Relaxed structures from a DFT study of these cases:
- H in place of one Si atom in the top plane of the Si-terminated tetragonal WSi2(112) surface; H sits at the side of the vacancy
- H in place of one Si atom 0.5 Å below the Si-terminated tetragonal WSi2(112) surface; H sits at the side of the vacancy
- H in place of one Si atom 2.5 Å below the Si-terminated tetragonal WSi2(112) surface; H sits at the side of the vacancy
- H in place of one Si atom 4.4 Å below the Si-terminated tetragonal WSi2(112) surface; H sits at the side of the vacancy

They can include metastable forms, forms that only their symmetry keeps from distorting, and reference structures, such as a clean host or a free molecule. Many lattices were held, and may come from another functional. Learned potentials proposed many of the starting structures, and made any amorphous part.

A slab (1 H, 47 Si and 20 W atoms), relaxed in rev-vdW-DF2 with the first 20 atoms held:
68
Lattice="9.1245 0 0 -4.5622 9.0855 0 0 0 24" pbc="T T F"
Si 2.281 3.577 5.5
Si 6.843 3.577 5.5
Si -2.281 8.12 5.5
Si 2.281 8.12 5.5
Si 0 2.423 6.17
Si 4.562 2.423 6.17
Si 0 6.966 6.17
Si 4.562 6.966 6.17
W 2.281 1.302 6.821
W 6.843 1.302 6.821
W -2.281 5.844 6.821
W 2.281 5.844 6.821
Si 0 0.18 7.473
Si 4.562 0.18 7.473
Si 0 4.723 7.473
Si 4.562 4.723 7.473
Si 2.281 3.569 8.143
Si 6.843 3.569 8.143
Si -2.281 8.111 8.143
Si 2.281 8.111 8.143
W -0.003 2.438 8.812
W 4.565 2.438 8.813
W -0.001 6.977 8.808
W 4.562 6.976 8.806
Si 2.28 1.298 9.418
Si 6.843 1.302 9.42
Si -2.282 5.84 9.418
Si 2.28 5.841 9.414
Si 0 0.156 10.113
Si 4.565 0.156 10.113
Si -0.002 4.697 10.118
Si 4.567 4.698 10.117
W -2.283 8.109 10.743
W 2.282 8.11 10.746
W 2.277 3.561 10.751
W 6.846 3.564 10.783
Si -0.007 2.447 11.481
Si 4.57 2.447 11.486
Si -0.003 6.986 11.464
Si 4.565 6.98 11.458
Si 2.284 1.285 12.094
Si 6.842 1.307 12.101
Si -2.278 5.824 12.095
Si 2.278 5.832 12.086
W 0.005 0.152 12.728
W 4.56 0.153 12.724
W 0.014 4.71 12.727
W 4.549 4.709 12.711
Si 2.313 3.529 13.319
Si -2.274 8.076 13.331
Si 2.284 8.071 13.325
Si 6.819 3.556 13.487
Si 0.008 6.971 14.23
Si 4.546 6.973 14.233
Si -0.043 2.466 14.274
Si 4.59 2.497 14.377
W 2.284 1.254 14.647
W 2.288 5.79 14.648
W -2.283 5.856 14.635
W 6.849 1.21 14.651
Si -0.01 0.195 15.329
Si 4.539 0.188 15.311
Si -0.115 4.726 15.402
Si 4.627 4.732 15.395
Si 2.016 3.485 15.756
Si -2.405 8.029 15.817
Si 2.204 7.996 15.791
H 6.841 2.199 16.093

A slab (1 H, 47 Si and 20 W atoms), relaxed in rev-vdW-DF2 with the first 20 atoms held:
68
Lattice="9.1245 0 0 -4.5622 9.0855 0 0 0 24" pbc="T T F"
Si 2.281 3.577 5.5
Si 6.843 3.577 5.5
Si -2.281 8.12 5.5
Si 2.281 8.12 5.5
Si 0 2.423 6.17
Si 4.562 2.423 6.17
Si 0 6.966 6.17
Si 4.562 6.966 6.17
W 2.281 1.302 6.821
W 6.843 1.302 6.821
W -2.281 5.844 6.821
W 2.281 5.844 6.821
Si 0 0.18 7.473
Si 4.562 0.18 7.473
Si 0 4.723 7.473
Si 4.562 4.723 7.473
Si 2.281 3.569 8.143
Si 6.843 3.569 8.143
Si -2.281 8.111 8.143
Si 2.281 8.111 8.143
W -0.002 2.438 8.814
W 4.564 2.438 8.815
W 0.001 6.979 8.813
W 4.559 6.978 8.812
Si 2.281 1.301 9.422
Si 6.842 1.302 9.419
Si -2.282 5.839 9.418
Si 2.28 5.841 9.417
Si 0.001 0.158 10.11
Si 4.562 0.159 10.109
Si -0.001 4.695 10.115
Si 4.568 4.694 10.113
W -2.285 8.106 10.749
W 2.28 3.564 10.756
W 6.845 3.563 10.782
W 2.283 8.114 10.761
Si -0.006 2.448 11.476
Si 4.571 2.45 11.488
Si -0.001 6.984 11.465
Si 4.563 6.978 11.459
Si 2.283 1.291 12.098
Si 6.84 1.291 12.088
Si -2.273 5.816 12.089
Si 2.276 5.835 12.096
W 4.551 0.148 12.715
W 0.009 0.151 12.724
W 0.012 4.703 12.732
W 4.558 4.715 12.727
Si 2.321 3.531 13.333
Si -2.277 8.083 13.322
Si 2.276 8.089 13.354
Si 6.822 3.545 13.481
Si -0.058 2.452 14.248
Si -0.004 6.987 14.218
Si 4.532 6.992 14.22
Si 4.599 2.46 14.396
W 6.842 1.188 14.596
W 2.271 5.811 14.65
W -2.281 5.852 14.64
W 2.281 1.249 14.654
Si -0.038 0.19 15.339
Si 4.544 0.172 15.329
Si 4.447 4.645 15.329
Si -0.131 4.741 15.386
Si 1.877 3.458 15.78
Si -2.429 8.038 15.799
Si 2.149 8.022 15.872
H 5.88 5.05 16.065

A slab (1 H, 47 Si and 20 W atoms), relaxed in rev-vdW-DF2 with the first 20 atoms held:
68
Lattice="9.1245 0 0 -4.5622 9.0855 0 0 0 24" pbc="T T F"
Si 2.281 3.577 5.5
Si 6.843 3.577 5.5
Si -2.281 8.12 5.5
Si 2.281 8.12 5.5
Si 0 2.423 6.17
Si 4.562 2.423 6.17
Si 0 6.966 6.17
Si 4.562 6.966 6.17
W 2.281 1.302 6.821
W 6.843 1.302 6.821
W -2.281 5.844 6.821
W 2.281 5.844 6.821
Si 0 0.18 7.473
Si 4.562 0.18 7.473
Si 0 4.723 7.473
Si 4.562 4.723 7.473
Si 2.281 3.569 8.143
Si 6.843 3.569 8.143
Si -2.281 8.111 8.143
Si 2.281 8.111 8.143
W -0.001 2.437 8.812
W 4.562 2.437 8.812
W 0 6.98 8.814
W 4.562 6.985 8.81
Si 2.278 1.3 9.419
Si 6.845 1.299 9.418
Si -2.281 5.842 9.416
Si 2.279 5.842 9.417
Si 0 0.165 10.142
Si 4.564 0.153 10.109
Si 0.001 4.693 10.114
Si 4.563 4.698 10.108
W 2.287 3.571 10.758
W 6.837 3.569 10.755
W -2.276 8.108 10.763
W 2.274 8.108 10.766
Si 4.562 6.986 11.436
Si 0.003 2.444 11.477
Si 4.566 2.44 11.457
Si 0.002 6.987 11.461
Si 2.28 1.296 12.092
Si 6.847 1.295 12.083
Si -2.279 5.834 12.094
Si 2.27 5.843 12.101
W 0 0.164 12.723
W 4.567 0.167 12.744
W -0.001 4.696 12.743
W 4.553 4.716 12.727
Si 2.285 3.545 13.331
Si 6.855 3.539 13.334
Si -2.283 8.114 13.343
Si 2.314 8.114 13.375
Si 4.539 6.96 14.106
Si 4.539 2.458 14.241
Si -0.031 6.997 14.214
Si -0.029 2.337 14.264
W 6.778 1.253 14.639
W 2.343 1.246 14.65
W -2.296 5.815 14.656
W 2.279 5.806 14.67
Si 4.505 4.746 15.342
Si -0.061 4.751 15.345
Si 4.514 0.165 15.381
Si 1.977 3.441 15.795
Si 6.57 3.475 15.806
Si 1.959 8.016 15.821
Si -2.579 8.085 15.751
H 7.638 0.268 15.993

A slab (1 H, 47 Si and 20 W atoms), relaxed in rev-vdW-DF2 with the first 20 atoms held:
68
Lattice="9.1245 0 0 -4.5622 9.0855 0 0 0 24" pbc="T T F"
Si 2.281 3.577 5.5
Si 6.843 3.577 5.5
Si -2.281 8.12 5.5
Si 2.281 8.12 5.5
Si 0 2.423 6.17
Si 4.562 2.423 6.17
Si 0 6.966 6.17
Si 4.562 6.966 6.17
W 2.281 1.302 6.821
W 6.843 1.302 6.821
W -2.281 5.844 6.821
W 2.281 5.844 6.821
Si 0 0.18 7.473
Si 4.562 0.18 7.473
Si 0 4.723 7.473
Si 4.562 4.723 7.473
Si 2.281 3.569 8.143
Si 6.843 3.569 8.143
Si -2.281 8.111 8.143
Si 2.281 8.111 8.143
W 0 2.436 8.806
W 4.561 2.44 8.813
W 0.001 6.981 8.809
W 4.559 6.977 8.81
Si 2.281 1.298 9.419
Si 6.837 1.298 9.424
Si -2.281 5.838 9.426
Si 2.279 5.842 9.42
Si -0.009 0.151 10.106
Si 4.56 0.163 10.117
Si -0.004 4.699 10.113
Si 4.566 4.697 10.122
W -2.29 8.099 10.75
W 2.283 3.562 10.75
W 6.848 3.564 10.759
W 2.271 8.118 10.763
Si 0.017 2.43 11.443
Si 4.603 2.466 11.498
Si -0.02 6.973 11.455
Si 4.559 6.977 11.459
Si 2.276 1.29 12.084
Si -2.311 5.79 12.137
Si 2.276 5.827 12.094
Si 6.827 1.331 12.15
H -1.621 3.644 12.506
W -0.002 0.158 12.712
W 4.534 0.152 12.717
W 0.003 4.707 12.727
W 4.516 4.721 12.739
Si 2.274 3.541 13.335
Si -2.296 8.092 13.33
Si 2.259 8.064 13.331
Si -0.102 2.439 14.21
Si 4.529 2.402 14.182
Si -0.019 7.01 14.235
Si 4.529 7.007 14.233
W 2.253 1.266 14.649
W 6.818 1.127 14.664
W 2.262 5.795 14.658
W -2.291 5.882 14.656
Si 6.593 3.486 15.012
Si -0.046 0.18 15.34
Si 4.49 0.165 15.34
Si -0.115 4.768 15.356
Si 4.518 4.797 15.388
Si 1.919 3.465 15.783
Si 2.088 7.991 15.857
Si -2.495 8.05 15.853

A slab (1 H, 47 Si and 20 W atoms), relaxed in rev-vdW-DF2 with the first 20 atoms held:
68
Lattice="9.1245 0 0 -4.5622 9.0855 0 0 0 24" pbc="T T F"
Si 2.281 3.577 5.5
Si 6.843 3.577 5.5
Si -2.281 8.12 5.5
Si 2.281 8.12 5.5
Si 0 2.423 6.17
Si 4.562 2.423 6.17
Si 0 6.966 6.17
Si 4.562 6.966 6.17
W 2.281 1.302 6.821
W 6.843 1.302 6.821
W -2.281 5.844 6.821
W 2.281 5.844 6.821
Si 0 0.18 7.473
Si 4.562 0.18 7.473
Si 0 4.723 7.473
Si 4.562 4.723 7.473
Si 2.281 3.569 8.143
Si 6.843 3.569 8.143
Si -2.281 8.111 8.143
Si 2.281 8.111 8.143
W 0.011 2.436 8.809
W 4.551 2.437 8.809
W 0.001 6.983 8.802
W 4.559 6.983 8.806
Si 2.28 1.3 9.426
Si 6.843 1.295 9.402
Si -2.282 5.839 9.427
Si 2.281 5.839 9.418
Si 0.001 0.16 10.111
Si 4.563 0.161 10.112
Si -0.002 4.701 10.112
Si 4.569 4.702 10.124
W 6.845 3.565 10.698
W 2.282 8.112 10.749
W 2.282 3.565 10.759
W -2.283 8.099 10.758
Si -0.049 2.475 11.495
Si 4.614 2.475 11.492
Si -0.014 6.979 11.452
Si 4.579 6.974 11.456
Si 2.272 1.299 12.084
Si 6.841 1.314 12.064
Si 2.282 5.835 12.091
Si -2.275 5.719 12.152
W -0.006 0.16 12.723
W 4.555 0.165 12.722
W 0.049 4.736 12.727
W 4.526 4.725 12.754
Si 2.287 3.554 13.339
Si -2.28 8.087 13.315
Si 2.272 8.075 13.32
H 6.869 2.543 13.388
Si 4.502 2.423 14.191
Si -0.047 2.457 14.198
Si -0.008 7.013 14.215
Si 4.536 7.013 14.211
W 6.834 1.227 14.595
W 2.266 1.264 14.658
W 2.278 5.808 14.667
W -2.279 5.889 14.674
Si -0.066 0.197 15.336
Si 4.528 0.193 15.334
Si 6.506 3.531 15.253
Si -0.112 4.771 15.345
Si 4.506 4.825 15.419
Si 1.911 3.47 15.797
Si 2.087 7.996 15.84
Si -2.492 8.058 15.824

A slab (1 H, 47 Si and 20 W atoms), relaxed in rev-vdW-DF2 with the first 20 atoms held:
68
Lattice="9.1245 0 0 -4.5622 9.0855 0 0 0 24" pbc="T T F"
Si 2.281 3.577 5.5
Si 6.843 3.577 5.5
Si -2.281 8.12 5.5
Si 2.281 8.12 5.5
Si 0 2.423 6.17
Si 4.562 2.423 6.17
Si 0 6.966 6.17
Si 4.562 6.966 6.17
W 2.281 1.302 6.821
W 6.843 1.302 6.821
W -2.281 5.844 6.821
W 2.281 5.844 6.821
Si 0 0.18 7.473
Si 4.562 0.18 7.473
Si 0 4.723 7.473
Si 4.562 4.723 7.473
Si 2.281 3.569 8.143
Si 6.843 3.569 8.143
Si -2.281 8.111 8.143
Si 2.281 8.111 8.143
W 4.562 2.443 8.726
W 0.001 2.427 8.787
W -0.001 6.986 8.803
W 4.562 6.97 8.809
Si 2.323 1.324 9.446
Si 6.801 1.324 9.446
Si -2.299 5.832 9.417
Si 2.299 5.833 9.417
Si 0.002 0.156 10.103
Si 4.563 0.201 10.127
Si 0.001 4.698 10.104
Si 4.564 4.561 10.18
W 2.221 3.588 10.736
W 6.904 3.586 10.733
W -2.277 8.109 10.749
W 2.277 8.109 10.749
Si 0.001 6.976 11.443
Si 4.564 6.966 11.432
Si 0.001 2.432 11.458
H 4.593 1.662 11.825
Si 2.328 1.31 12.071
Si 6.797 1.308 12.069
Si -2.279 5.829 12.084
Si 2.274 5.829 12.082
W 4.561 0.134 12.738
W -0.001 0.157 12.72
W -0.003 4.693 12.746
W 4.561 4.751 12.775
Si 2.337 3.525 13.281
Si 6.8 3.526 13.28
Si -2.277 8.084 13.322
Si 2.29 8.084 13.322
Si 4.542 2.438 14.129
Si -0.023 2.442 14.198
Si -0.02 6.975 14.236
Si 4.542 6.964 14.178
W 2.278 1.241 14.639
W 6.847 1.238 14.641
W 2.277 5.786 14.65
W -2.277 5.782 14.65
Si -0.047 0.191 15.342
Si 4.515 0.204 15.361
Si -0.049 4.733 15.369
Si 4.51 4.753 15.4
Si 2.031 3.444 15.757
Si 6.533 3.435 15.76
Si -2.574 7.981 15.79
Si 2.023 7.994 15.797

A slab (1 H, 47 Si and 20 W atoms), relaxed in rev-vdW-DF2 with the first 20 atoms held:
68
Lattice="9.1245 0 0 -4.5622 9.0855 0 0 0 24" pbc="T T F"
Si 2.281 3.577 5.5
Si 6.843 3.577 5.5
Si -2.281 8.12 5.5
Si 2.281 8.12 5.5
Si 0 2.423 6.17
Si 4.562 2.423 6.17
Si 0 6.966 6.17
Si 4.562 6.966 6.17
W 2.281 1.302 6.821
W 6.843 1.302 6.821
W -2.281 5.844 6.821
W 2.281 5.844 6.821
Si 0 0.18 7.473
Si 4.562 0.18 7.473
Si 0 4.723 7.473
Si 4.562 4.723 7.473
Si 2.281 3.569 8.143
Si 6.843 3.569 8.143
Si -2.281 8.111 8.143
Si 2.281 8.111 8.143
W 0.002 2.43 8.793
W 4.563 2.44 8.787
W -0.008 6.99 8.806
W 4.556 6.972 8.814
Si 2.311 1.318 9.44
Si 6.866 1.282 9.391
Si -2.299 5.832 9.417
Si 2.28 5.84 9.415
Si 0.014 0.16 10.12
Si 0.004 4.693 10.103
Si 4.548 0.226 10.183
Si 4.527 4.635 10.178
H 5.265 2.514 10.582
W 2.22 3.591 10.733
W 6.851 3.565 10.745
W -2.289 8.097 10.745
W 2.274 8.116 10.747
Si -0.008 6.97 11.431
Si 4.555 6.981 11.445
Si -0.005 2.428 11.465
Si 2.403 1.324 12.064
Si 6.752 1.309 12.09
Si -2.288 5.831 12.089
Si 2.267 5.833 12.084
W -0.007 0.162 12.728
W -0.014 4.694 12.739
W 4.557 0.08 12.78
W 4.556 4.756 12.779
Si 2.312 3.534 13.282
Si 6.816 3.535 13.293
Si -2.296 8.091 13.319
Si 2.309 8.085 13.322
Si 4.53 2.404 13.966
Si -0.031 2.446 14.205
Si -0.038 6.995 14.206
Si 4.535 6.968 14.198
W 2.263 1.242 14.64
W 6.85 1.236 14.65
W 2.268 5.787 14.65
W -2.281 5.787 14.653
Si -0.055 0.207 15.359
Si 4.5 0.257 15.394
Si -0.06 4.745 15.365
Si 4.486 4.767 15.403
Si 2.026 3.449 15.747
Si 6.437 3.424 15.734
Si -2.571 7.985 15.78
Si 1.931 7.988 15.771
